Relaxed structures from a DFT study of the Si vacancy on Y-terminated CrB-type YSi(010)

They can include metastable forms and reference structures, such as a clean host or a free molecule. Learned potentials proposed many of the starting structures, and made any amorphous part.

A slab (Si31Y32), relaxed in r2SCAN with the first 16 atoms held:
63
Lattice="7.6815 -8.57 0 7.6815 8.57 0 0 0 23" pbc="T T F"
Y 6.721 -6.428 6.5
Y 2.881 -2.143 6.5
Y 6.721 -2.142 6.5
Y 10.562 -2.143 6.5
Y 2.881 2.143 6.5
Y 6.721 2.142 6.5
Y 10.562 2.143 6.5
Y 6.721 6.428 6.5
Si 4.801 -4.285 7.185
Si 8.642 -4.285 7.185
Si 0.96 0 7.185
Si 4.801 0 7.185
Si 8.642 0 7.185
Si 12.482 0 7.185
Si 4.801 4.285 7.185
Si 8.642 4.285 7.185
Si 6.718 -4.284 8.754
Si 10.562 -4.29 8.765
Si 2.881 0.005 8.765
Si 6.724 -0.001 8.754
Si 10.562 -0.008 8.752
Si 14.4 -0.001 8.754
Si 6.724 4.286 8.754
Si 10.562 4.293 8.752
Y 8.636 -6.428 9.437
Y 4.801 -2.137 9.427
Y 8.642 -2.148 9.427
Y 12.482 -2.148 9.427
Y 4.807 2.143 9.437
Y 8.654 2.143 9.414
Y 12.47 2.143 9.414
Y 8.642 6.434 9.427
Y 6.702 -4.294 11.745
Y 6.741 0.009 11.745
Y 10.562 -0.02 11.748
Y 14.383 0.009 11.745
Y 6.741 4.277 11.745
Y 10.562 4.306 11.748
Y 10.562 -4.322 11.768
Y 2.881 0.037 11.768
Si 8.637 -2.161 12.45
Si 12.487 -2.161 12.45
Si 4.805 -2.124 12.45
Si 8.677 2.143 12.408
Si 12.447 2.143 12.408
Si 8.637 6.446 12.45
Si 8.636 -6.427 12.513
Si 4.806 2.143 12.513
Si 6.681 -6.428 13.983
Si 6.762 2.143 13.983
Si 10.562 2.143 14.015
Si 10.562 -2.203 14.053
Si 2.881 -2.082 14.053
Si 6.721 -2.142 14.064
Si 6.721 6.428 14.064
Y 4.793 -4.279 14.615
Y 8.614 -4.321 14.636
Y 0.932 0.036 14.636
Y 4.829 0.036 14.636
Y 8.65 -0.006 14.615
Y 12.474 -0.006 14.615
Y 4.829 4.249 14.636
Y 8.65 4.291 14.615
